Relaxed structures from a DFT study of SiCl4 adsorbed on Ni/Si-terminated NiSi(111)

They can include metastable forms and reference structures, such as a clean host or a free molecule. Learned potentials proposed many of the starting structures, and made any amorphous part.

A slab (Cl4Ni42Si49), relaxed in rev-vdW-DF2 with the first 51 atoms held:
95
Lattice="12.2077 0 0 -3.6401 9.4845 0 0 0 27.5" pbc="T T F"
Si 10.925 0.632 6
Si 5.643 3.794 6
Si 0.36 6.955 6
Ni 10.224 2.833 6.214
Ni 4.942 5.995 6.214
Ni -0.341 9.156 6.214
Si 5.426 0.475 6.349
Si 0.144 3.637 6.349
Si 7.069 6.798 6.349
Si 1.746 1.488 6.425
Si 8.671 4.65 6.425
Si 3.389 7.811 6.425
Ni 3.874 2.291 6.56
Ni -1.409 5.453 6.56
Ni 5.516 8.614 6.56
Si 8.455 1.331 6.774
Si 3.172 4.492 6.774
Si -2.11 7.654 6.774
Ni 6.365 2.25 7.511
Ni 1.083 5.412 7.511
Ni 8.008 8.573 7.511
Ni -0.119 1.743 7.78
Ni 6.806 4.905 7.78
Ni 1.523 8.066 7.78
Si 9.998 2.662 8.517
Si 4.716 5.824 8.517
Si -0.567 8.985 8.517
Ni 2.372 1.702 8.731
Ni 9.297 4.863 8.731
Ni 4.015 8.025 8.731
Si 6.102 0.357 8.942
Si 4.499 2.505 8.866
Si 0.82 3.518 8.942
Si -0.783 5.667 8.866
Si 7.745 6.68 8.942
Si 6.142 8.828 8.866
Ni 8.229 1.16 9.077
Ni 2.947 4.321 9.077
Ni -2.336 7.483 9.077
Si 0.603 0.2 9.291
Si 7.528 3.361 9.291
Si 2.246 6.522 9.291
Ni 10.721 1.119 10.028
Ni 5.438 4.28 10.028
Ni 0.156 7.441 10.028
Ni 4.236 0.612 10.296
Ni -1.046 3.773 10.296
Ni 5.879 6.934 10.296
Si 2.147 1.531 11.033
Si 9.072 4.692 11.033
Si 3.789 7.854 11.033
Ni 6.724 0.554 11.225
Ni 1.442 3.716 11.227
Ni 8.365 6.879 11.229
Si 8.86 1.344 11.414
Si 3.579 4.505 11.415
Si -1.705 7.665 11.414
Si 5.171 2.365 11.489
Si -0.111 5.526 11.49
Si 6.813 8.691 11.486
Ni 0.382 0.004 11.573
Ni 7.307 3.165 11.573
Ni 2.023 6.325 11.57
Si -0.318 2.225 11.795
Si 6.607 5.385 11.793
Si 1.325 8.547 11.793
Ni 9.765 3.138 12.543
Ni -0.8 9.461 12.544
Ni 4.476 6.301 12.552
Ni 3.284 2.616 12.856
Ni -1.996 5.775 12.857
Ni 4.928 8.942 12.858
Si 6.553 0.291 13.632
Si 1.272 3.458 13.633
Si 8.204 6.611 13.637
Ni 5.72 2.529 13.715
Ni 0.433 5.69 13.721
Ni 7.368 8.853 13.715
Si 0.934 0.048 13.937
Si 7.855 3.203 13.935
Si 2.564 6.366 13.93
Si 9.497 1.245 14.032
Ni -0.499 1.868 13.988
Si 4.213 4.401 14.032
Ni 6.424 5.026 13.987
Si -1.072 7.567 14.029
Ni 1.139 8.191 13.985
Si 4.198 0.914 14.234
Si -1.086 4.07 14.24
Si 5.855 7.234 14.209
Cl 7.27 0.662 17.18
Cl 4.09 6.857 17.282
Cl 1.05 8.121 17.771
Si 3.038 8.415 18.081
Cl 3.417 8.528 20.077

A slab (Cl4Ni42Si49), relaxed in rev-vdW-DF2 with the first 51 atoms held:
95
Lattice="12.2077 0 0 -3.6401 9.4845 0 0 0 27.5" pbc="T T F"
Si 10.925 0.632 6
Si 5.643 3.794 6
Si 0.36 6.955 6
Ni 10.224 2.833 6.214
Ni 4.942 5.995 6.214
Ni -0.341 9.156 6.214
Si 5.426 0.475 6.349
Si 0.144 3.637 6.349
Si 7.069 6.798 6.349
Si 1.746 1.488 6.425
Si 8.671 4.65 6.425
Si 3.389 7.811 6.425
Ni 3.874 2.291 6.56
Ni -1.409 5.453 6.56
Ni 5.516 8.614 6.56
Si 8.455 1.331 6.774
Si 3.172 4.492 6.774
Si -2.11 7.654 6.774
Ni 6.365 2.25 7.511
Ni 1.083 5.412 7.511
Ni 8.008 8.573 7.511
Ni -0.119 1.743 7.78
Ni 6.806 4.905 7.78
Ni 1.523 8.066 7.78
Si 9.998 2.662 8.517
Si 4.716 5.824 8.517
Si -0.567 8.985 8.517
Ni 2.372 1.702 8.731
Ni 9.297 4.863 8.731
Ni 4.015 8.025 8.731
Si 6.102 0.357 8.942
Si 4.499 2.505 8.866
Si 0.82 3.518 8.942
Si -0.783 5.667 8.866
Si 7.745 6.68 8.942
Si 6.142 8.828 8.866
Ni 8.229 1.16 9.077
Ni 2.947 4.321 9.077
Ni -2.336 7.483 9.077
Si 0.603 0.2 9.291
Si 7.528 3.361 9.291
Si 2.246 6.522 9.291
Ni 10.721 1.119 10.028
Ni 5.438 4.28 10.028
Ni 0.156 7.441 10.028
Ni 4.236 0.612 10.296
Ni -1.046 3.773 10.296
Ni 5.879 6.934 10.296
Si 2.147 1.531 11.033
Si 9.072 4.692 11.033
Si 3.789 7.854 11.033
Ni 6.724 0.554 11.226
Ni 1.442 3.716 11.227
Ni 8.365 6.879 11.231
Si 8.86 1.343 11.415
Si 3.579 4.502 11.416
Si -1.705 7.664 11.414
Si 5.171 2.364 11.489
Si -0.111 5.525 11.49
Si 6.813 8.691 11.484
Ni 0.383 0.004 11.572
Ni 7.307 3.165 11.573
Ni 2.023 6.324 11.568
Si -0.318 2.224 11.794
Si 6.608 5.385 11.793
Si 1.325 8.547 11.792
Ni 9.765 3.137 12.543
Ni 4.477 6.299 12.549
Ni -0.8 9.46 12.542
Ni 3.285 2.615 12.858
Ni -1.995 5.774 12.858
Ni 4.928 8.939 12.862
Si 6.553 0.289 13.633
Si 1.271 3.455 13.633
Si 8.205 6.607 13.64
Ni 5.719 2.525 13.717
Ni 0.433 5.688 13.72
Ni 7.371 8.847 13.707
Si 0.935 0.046 13.935
Si 7.855 3.195 13.937
Si 2.565 6.366 13.926
Si 9.499 1.244 14.031
Ni -0.499 1.865 13.987
Si 4.214 4.4 14.034
Ni 6.426 5.021 13.986
Si -1.07 7.567 14.032
Ni 1.138 8.188 13.983
Si 4.197 0.908 14.237
Si -1.086 4.066 14.239
Si 5.856 7.227 14.207
Cl 6.917 0.744 17.266
Cl 3.774 6.939 17.279
Cl 6.351 9.016 17.6
Si 4.39 8.72 18.062
Cl 4.151 8.683 20.081

A slab (Cl4Ni42Si49), relaxed in rev-vdW-DF2 with the first 51 atoms held:
95
Lattice="12.2077 0 0 -3.6401 9.4845 0 0 0 27.5" pbc="T T F"
Si 10.925 0.632 6
Si 5.643 3.794 6
Si 0.36 6.955 6
Ni 10.224 2.833 6.214
Ni 4.942 5.995 6.214
Ni -0.341 9.156 6.214
Si 5.426 0.475 6.349
Si 0.144 3.637 6.349
Si 7.069 6.798 6.349
Si 1.746 1.488 6.425
Si 8.671 4.65 6.425
Si 3.389 7.811 6.425
Ni 3.874 2.291 6.56
Ni -1.409 5.453 6.56
Ni 5.516 8.614 6.56
Si 8.455 1.331 6.774
Si 3.172 4.492 6.774
Si -2.11 7.654 6.774
Ni 6.365 2.25 7.511
Ni 1.083 5.412 7.511
Ni 8.008 8.573 7.511
Ni -0.119 1.743 7.78
Ni 6.806 4.905 7.78
Ni 1.523 8.066 7.78
Si 9.998 2.662 8.517
Si 4.716 5.824 8.517
Si -0.567 8.985 8.517
Ni 2.372 1.702 8.731
Ni 9.297 4.863 8.731
Ni 4.015 8.025 8.731
Si 6.102 0.357 8.942
Si 4.499 2.505 8.866
Si 0.82 3.518 8.942
Si -0.783 5.667 8.866
Si 7.745 6.68 8.942
Si 6.142 8.828 8.866
Ni 8.229 1.16 9.077
Ni 2.947 4.321 9.077
Ni -2.336 7.483 9.077
Si 0.603 0.2 9.291
Si 7.528 3.361 9.291
Si 2.246 6.522 9.291
Ni 10.721 1.119 10.028
Ni 5.438 4.28 10.028
Ni 0.156 7.441 10.028
Ni 4.236 0.612 10.296
Ni -1.046 3.773 10.296
Ni 5.879 6.934 10.296
Si 2.147 1.531 11.033
Si 9.072 4.692 11.033
Si 3.789 7.854 11.033
Ni 6.725 0.555 11.225
Ni 1.441 3.715 11.227
Ni 8.365 6.88 11.232
Si 8.861 1.346 11.413
Si 3.578 4.5 11.416
Si -1.704 7.665 11.415
Si 5.171 2.364 11.491
Si -0.111 5.525 11.489
Si 6.815 8.694 11.477
Ni 0.384 0.004 11.572
Ni 7.306 3.164 11.573
Ni 2.023 6.325 11.57
Si -0.318 2.224 11.796
Si 6.609 5.384 11.792
Si 1.326 8.547 11.794
Ni 9.764 3.138 12.546
Ni 4.474 6.298 12.547
Ni -0.798 9.46 12.542
Ni 4.93 8.943 12.848
Ni 3.285 2.613 12.86
Ni -1.993 5.774 12.858
Si 6.557 0.291 13.632
Si 1.272 3.456 13.634
Si 8.208 6.605 13.642
Ni 5.72 2.526 13.72
Ni 0.433 5.688 13.72
Ni 7.372 8.851 13.702
Si 0.938 0.047 13.935
Si 7.855 3.202 13.937
Si 2.565 6.358 13.934
Si 9.499 1.24 14.035
Ni -0.499 1.864 13.989
Si 4.212 4.4 14.035
Ni 6.423 5.024 13.985
Si -1.067 7.568 14.033
Ni 1.144 8.188 13.986
Si 4.2 0.906 14.239
Si -1.085 4.067 14.24
Si 5.857 7.233 14.179
Cl 3.972 7.891 17.045
Cl 7.24 8.177 17.615
Cl 5.759 5.205 17.862
Si 5.539 7.204 18.168
Cl 5.153 7.561 20.133

A slab (Cl4Ni42Si49), relaxed in rev-vdW-DF2 with the first 51 atoms held:
95
Lattice="12.2077 0 0 -3.6401 9.4845 0 0 0 27.5" pbc="T T F"
Si 10.925 0.632 6
Si 5.643 3.794 6
Si 0.36 6.955 6
Ni 10.224 2.833 6.214
Ni 4.942 5.995 6.214
Ni -0.341 9.156 6.214
Si 5.426 0.475 6.349
Si 0.144 3.637 6.349
Si 7.069 6.798 6.349
Si 1.746 1.488 6.425
Si 8.671 4.65 6.425
Si 3.389 7.811 6.425
Ni 3.874 2.291 6.56
Ni -1.409 5.453 6.56
Ni 5.516 8.614 6.56
Si 8.455 1.331 6.774
Si 3.172 4.492 6.774
Si -2.11 7.654 6.774
Ni 6.365 2.25 7.511
Ni 1.083 5.412 7.511
Ni 8.008 8.573 7.511
Ni -0.119 1.743 7.78
Ni 6.806 4.905 7.78
Ni 1.523 8.066 7.78
Si 9.998 2.662 8.517
Si 4.716 5.824 8.517
Si -0.567 8.985 8.517
Ni 2.372 1.702 8.731
Ni 9.297 4.863 8.731
Ni 4.015 8.025 8.731
Si 6.102 0.357 8.942
Si 4.499 2.505 8.866
Si 0.82 3.518 8.942
Si -0.783 5.667 8.866
Si 7.745 6.68 8.942
Si 6.142 8.828 8.866
Ni 8.229 1.16 9.077
Ni 2.947 4.321 9.077
Ni -2.336 7.483 9.077
Si 0.603 0.2 9.291
Si 7.528 3.361 9.291
Si 2.246 6.522 9.291
Ni 10.721 1.119 10.028
Ni 5.438 4.28 10.028
Ni 0.156 7.441 10.028
Ni 4.236 0.612 10.296
Ni -1.046 3.773 10.296
Ni 5.879 6.934 10.296
Si 2.147 1.531 11.033
Si 9.072 4.692 11.033
Si 3.789 7.854 11.033
Ni 6.725 0.555 11.227
Ni 1.44 3.717 11.229
Ni 8.366 6.877 11.225
Si 8.862 1.343 11.415
Si 3.578 4.504 11.414
Si -1.705 7.667 11.414
Si 5.171 2.364 11.49
Si -0.112 5.529 11.487
Si 6.814 8.688 11.489
Ni 0.382 0.004 11.573
Ni 7.306 3.164 11.57
Ni 2.024 6.327 11.573
Si -0.318 2.224 11.793
Si 6.608 5.386 11.793
Si 1.325 8.548 11.795
Ni 4.482 6.3 12.544
Ni -0.8 9.461 12.543
Ni 9.759 3.139 12.552
Ni 3.287 2.614 12.857
Ni -1.997 5.78 12.858
Ni 4.927 8.939 12.856
Si 6.554 0.297 13.633
Si 1.278 3.45 13.637
Si 8.196 6.614 13.632
Ni 5.715 2.529 13.721
Ni 0.442 5.691 13.715
Ni 7.363 8.852 13.715
Si 0.93 0.041 13.935
Si 7.847 3.205 13.93
Si 2.576 6.371 13.937
Si 9.495 1.24 14.032
Ni -0.501 1.865 13.987
Si 4.211 4.406 14.029
Ni 6.422 5.03 13.985
Si -1.068 7.568 14.032
Ni 1.143 8.191 13.988
Si 4.196 0.908 14.24
Si -1.071 4.073 14.209
Si 5.84 7.237 14.233
Cl 8.933 6.989 17.173
Cl 9.373 3.698 17.288
Cl 6.342 4.981 17.775
Si 8.332 5.266 18.082
Cl 8.714 5.384 20.077

A slab (Cl4Ni42Si49), relaxed in rev-vdW-DF2 with the first 51 atoms held:
95
Lattice="12.2077 0 0 -3.6401 9.4845 0 0 0 27.5" pbc="T T F"
Si 10.925 0.632 6
Si 5.643 3.794 6
Si 0.36 6.955 6
Ni 10.224 2.833 6.214
Ni 4.942 5.995 6.214
Ni -0.341 9.156 6.214
Si 5.426 0.475 6.349
Si 0.144 3.637 6.349
Si 7.069 6.798 6.349
Si 1.746 1.488 6.425
Si 8.671 4.65 6.425
Si 3.389 7.811 6.425
Ni 3.874 2.291 6.56
Ni -1.409 5.453 6.56
Ni 5.516 8.614 6.56
Si 8.455 1.331 6.774
Si 3.172 4.492 6.774
Si -2.11 7.654 6.774
Ni 6.365 2.25 7.511
Ni 1.083 5.412 7.511
Ni 8.008 8.573 7.511
Ni -0.119 1.743 7.78
Ni 6.806 4.905 7.78
Ni 1.523 8.066 7.78
Si 9.998 2.662 8.517
Si 4.716 5.824 8.517
Si -0.567 8.985 8.517
Ni 2.372 1.702 8.731
Ni 9.297 4.863 8.731
Ni 4.015 8.025 8.731
Si 6.102 0.357 8.942
Si 4.499 2.505 8.866
Si 0.82 3.518 8.942
Si -0.783 5.667 8.866
Si 7.745 6.68 8.942
Si 6.142 8.828 8.866
Ni 8.229 1.16 9.077
Ni 2.947 4.321 9.077
Ni -2.336 7.483 9.077
Si 0.603 0.2 9.291
Si 7.528 3.361 9.291
Si 2.246 6.522 9.291
Ni 10.721 1.119 10.028
Ni 5.438 4.28 10.028
Ni 0.156 7.441 10.028
Ni 4.236 0.612 10.296
Ni -1.046 3.773 10.296
Ni 5.879 6.934 10.296
Si 2.147 1.531 11.033
Si 9.072 4.692 11.033
Si 3.789 7.854 11.033
Ni 6.724 0.555 11.224
Ni 1.441 3.715 11.227
Ni 8.365 6.879 11.231
Si 8.861 1.346 11.413
Si 3.578 4.501 11.417
Si -1.704 7.665 11.415
Si 5.171 2.364 11.492
Si -0.111 5.525 11.49
Si 6.815 8.693 11.479
Ni 0.384 0.004 11.572
Ni 7.306 3.165 11.573
Ni 2.023 6.325 11.57
Si -0.319 2.225 11.795
Si 6.608 5.385 11.793
Si 1.326 8.547 11.793
Ni 9.763 3.138 12.546
Ni 4.474 6.299 12.548
Ni -0.799 9.461 12.543
Ni 4.929 8.942 12.848
Ni 3.284 2.614 12.861
Ni -1.995 5.775 12.858
Si 6.556 0.292 13.629
Si 1.27 3.456 13.634
Si 8.205 6.609 13.64
Ni 5.719 2.527 13.721
Ni 0.432 5.689 13.721
Ni 7.37 8.851 13.703
Si 0.936 0.048 13.935
Si 7.854 3.203 13.937
Si 2.564 6.36 13.933
Si 9.497 1.241 14.034
Ni -0.5 1.865 13.988
Si 4.211 4.402 14.037
Ni 6.423 5.026 13.986
Si -1.069 7.569 14.033
Ni 1.142 8.188 13.985
Si 4.2 0.907 14.239
Si -1.087 4.068 14.24
Si 5.852 7.234 14.192
Cl 3.821 8.085 17.015
Cl 7.049 8.633 17.607
Cl 5.78 5.576 17.978
Si 5.414 7.566 18.189
Cl 4.976 7.986 20.13
